Relaxed structures from a DFT study of Cu3N (Pm-3m)

They can include metastable forms and reference structures, such as a clean host or a free molecule. Learned potentials proposed many of the starting structures, and made any amorphous part.

A crystal (Cu3N), relaxed in rev-vdW-DF2:
{"group": "Pm-3m", "cell": {"a": 3.81}, "sites": [["Cu", "3d", 0, 0, 0.5], ["N", "1a", 0, 0, 0]]}
